Relaxed surfaces of Zr3TiC4 (R-3m)

Miller indices refer to the conventional cell with roughly a = 3.3 Å, c = 31.9 Å. A slab's termination, or an adsorbate's site, needn't be the most stable one. Unless it was free, the lattice is the bulk crystal's, which may come from another functional.

A (01-18) slab (16 C, 4 Ti and 12 Zr atoms), relaxed in r2SCAN:
32
Lattice="3.274 0 0 0 13.0598 0 0 0 22.072" pbc="T T F"
C 0 3.255 7.529
C 0 12.95 7.509
Zr 1.637 1.578 7.562
C 0 9.583 7.618
Zr 1.637 11.262 7.597
Zr 1.637 4.927 7.66
C 0 6.565 7.711
Ti 1.637 8.051 7.827
C 1.637 1.586 9.819
Zr 0 3.257 9.872
C 1.637 4.916 9.915
Ti 0 6.444 9.939
C 1.637 7.994 9.899
Zr 0 9.667 9.922
C 1.637 11.322 9.859
Zr 0 12.98 9.854
Zr 1.637 1.607 12.15
Ti 1.637 4.829 12.133
C 0 3.28 12.173
C 0 6.358 12.157
Zr 1.637 8.016 12.2
Zr 1.637 11.353 12.218
C 0 13.012 12.213
C 0 9.687 12.253
Ti 0 3.223 14.245
C 1.637 4.708 14.361
Zr 0 6.347 14.412
Zr 0 0.012 14.475
C 1.637 1.691 14.454
C 1.637 8.019 14.543
Zr 0 9.696 14.51
C 1.637 11.383 14.563

A (01-18) slab with H added as an adsorbate (32 C, 1 H, 8 Ti and 24 Zr atoms), relaxed in r2SCAN with the first 32 atoms held:
65
Lattice="6.5479 0 0 0 13.0598 0 0 0 22.072" pbc="T T F"
Zr 1.637 1.578 6.312
Zr 4.911 1.578 6.312
C 0 3.255 6.279
C 3.274 3.255 6.279
Zr 1.637 11.262 6.347
Zr 4.911 11.262 6.347
C 0 12.95 6.259
C 3.274 12.95 6.259
Zr 1.637 4.927 6.41
Zr 4.911 4.927 6.41
C 0 9.583 6.368
C 3.274 9.583 6.368
C 0 6.565 6.461
C 3.274 6.565 6.461
Ti 1.637 8.051 6.577
Ti 4.911 8.051 6.577
C 1.637 1.586 8.569
C 4.911 1.586 8.569
Zr 0 3.257 8.622
Zr 3.274 3.257 8.622
C 1.637 7.994 8.649
C 4.911 7.994 8.649
C 1.637 11.322 8.609
C 4.911 11.322 8.609
Zr 0 12.98 8.604
Zr 3.274 12.98 8.604
C 1.637 4.916 8.665
C 4.911 4.916 8.665
Ti 0 6.444 8.689
Ti 3.274 6.444 8.689
Zr 0 9.667 8.672
Zr 3.274 9.667 8.672
Zr 1.636 1.612 10.922
Zr 4.911 1.603 10.893
C 0 3.278 10.933
C 3.274 3.277 10.933
Ti 1.637 4.839 10.885
Ti 4.911 4.846 10.864
C 3.275 6.358 10.907
C 6.547 6.358 10.907
Zr 1.637 8.018 10.946
Zr 4.911 8.017 10.947
C 0 9.686 11.003
C 3.275 9.686 11.003
Zr 1.637 11.346 10.964
Zr 4.911 11.338 10.955
C 0.003 13.012 10.978
C 3.27 13.014 10.979
Ti 3.325 3.257 12.975
Ti 6.498 3.256 12.974
C 1.638 4.729 13.113
C 4.911 4.713 13.111
C 1.638 1.693 13.246
C 4.913 1.698 13.201
Zr 0.004 6.357 13.16
Zr 3.27 6.358 13.16
Zr 3.301 13.029 13.211
Zr 6.523 13.03 13.21
C 1.638 8.023 13.294
C 4.911 8.022 13.295
Zr 0.003 9.687 13.256
Zr 3.272 9.687 13.256
C 1.638 11.377 13.315
C 4.912 11.384 13.307
H 1.623 1.815 14.359

A (01-18) slab with N added as an adsorbate (32 C, 1 N, 8 Ti and 24 Zr atoms), relaxed in r2SCAN with the first 32 atoms held:
65
Lattice="6.5479 0 0 0 13.0598 0 0 0 22.072" pbc="T T F"
Zr 1.637 1.578 6.312
Zr 4.911 1.578 6.312
C 0 3.255 6.279
C 3.274 3.255 6.279
Zr 1.637 11.262 6.347
Zr 4.911 11.262 6.347
C 0 12.95 6.259
C 3.274 12.95 6.259
Zr 1.637 4.927 6.41
Zr 4.911 4.927 6.41
C 0 9.583 6.368
C 3.274 9.583 6.368
C 0 6.565 6.461
C 3.274 6.565 6.461
Ti 1.637 8.051 6.577
Ti 4.911 8.051 6.577
C 1.637 1.586 8.569
C 4.911 1.586 8.569
Zr 0 3.257 8.622
Zr 3.274 3.257 8.622
C 1.637 7.994 8.649
C 4.911 7.994 8.649
C 1.637 11.322 8.609
C 4.911 11.322 8.609
Zr 0 12.98 8.604
Zr 3.274 12.98 8.604
C 1.637 4.916 8.665
C 4.911 4.916 8.665
Ti 0 6.444 8.689
Ti 3.274 6.444 8.689
Zr 0 9.667 8.672
Zr 3.274 9.667 8.672
Zr 1.637 1.607 10.9
Zr 4.91 1.605 10.899
C 3.273 3.279 10.93
C 6.547 3.279 10.93
Ti 1.637 4.831 10.882
Ti 4.911 4.831 10.884
C 0 6.356 10.912
C 3.275 6.357 10.913
Zr 1.637 8.016 10.952
Zr 4.91 8.019 10.95
C 3.281 9.677 11.006
C 6.541 9.678 11.008
Zr 1.637 11.352 10.963
Zr 4.91 11.353 10.983
C 3.281 13.023 10.967
C 6.541 13.022 10.968
Ti 0.004 3.233 12.995
Ti 3.264 3.233 12.995
C 1.64 4.712 13.097
C 4.914 4.709 13.106
Zr 3.306 0.061 13.247
Zr 6.515 0.061 13.244
C 1.643 1.705 13.202
C 4.914 1.667 13.205
Zr 0.001 6.338 13.165
Zr 3.273 6.338 13.166
C 1.636 11.382 13.155
C 1.641 7.998 13.287
C 4.913 8.036 13.295
Zr 3.302 9.65 13.283
Zr 6.519 9.648 13.281
C 4.918 11.382 13.305
N 1.667 11.354 14.419

A (01-18) slab with N added as an adsorbate (32 C, 1 N, 8 Ti and 24 Zr atoms), relaxed in r2SCAN with the first 32 atoms held:
65
Lattice="6.5479 0 0 0 13.0598 0 0 0 22.072" pbc="T T F"
Zr 1.637 1.578 6.312
Zr 4.911 1.578 6.312
C 0 3.255 6.279
C 3.274 3.255 6.279
Zr 1.637 11.262 6.347
Zr 4.911 11.262 6.347
C 0 12.95 6.259
C 3.274 12.95 6.259
Zr 1.637 4.927 6.41
Zr 4.911 4.927 6.41
C 0 9.583 6.368
C 3.274 9.583 6.368
C 0 6.565 6.461
C 3.274 6.565 6.461
Ti 1.637 8.051 6.577
Ti 4.911 8.051 6.577
C 1.637 1.586 8.569
C 4.911 1.586 8.569
Zr 0 3.257 8.622
Zr 3.274 3.257 8.622
C 1.637 7.994 8.649
C 4.911 7.994 8.649
C 1.637 11.322 8.609
C 4.911 11.322 8.609
Zr 0 12.98 8.604
Zr 3.274 12.98 8.604
C 1.637 4.916 8.665
C 4.911 4.916 8.665
Ti 0 6.444 8.689
Ti 3.274 6.444 8.689
Zr 0 9.667 8.672
Zr 3.274 9.667 8.672
Ti 4.911 4.853 10.848
Zr 1.637 1.611 10.915
Zr 4.911 1.591 10.897
C 3.277 3.284 10.933
C 6.545 3.284 10.933
Ti 1.637 4.841 10.881
C 0.001 6.358 10.906
C 3.273 6.358 10.906
Zr 1.637 8.019 10.942
Zr 4.911 8.025 10.944
C 3.28 9.684 11.002
C 6.542 9.684 11.002
Zr 4.911 11.347 10.958
Zr 1.637 11.354 10.974
C 3.275 13.011 10.973
C 6.547 13.011 10.973
Ti 3.376 3.288 12.975
Ti 6.446 3.288 12.975
C 1.637 4.699 13.13
C 4.911 4.708 13.081
C 4.911 1.703 13.189
Zr 0.009 6.369 13.161
Zr 3.265 6.37 13.161
C 1.637 1.736 13.271
C 1.637 8.007 13.284
C 4.911 7.988 13.294
Zr 0.002 9.679 13.255
Zr 3.272 9.679 13.255
C 1.637 11.312 13.278
C 4.911 11.383 13.35
Zr 3.314 12.994 13.254
Zr 6.508 12.994 13.254
N 1.638 1.151 14.381
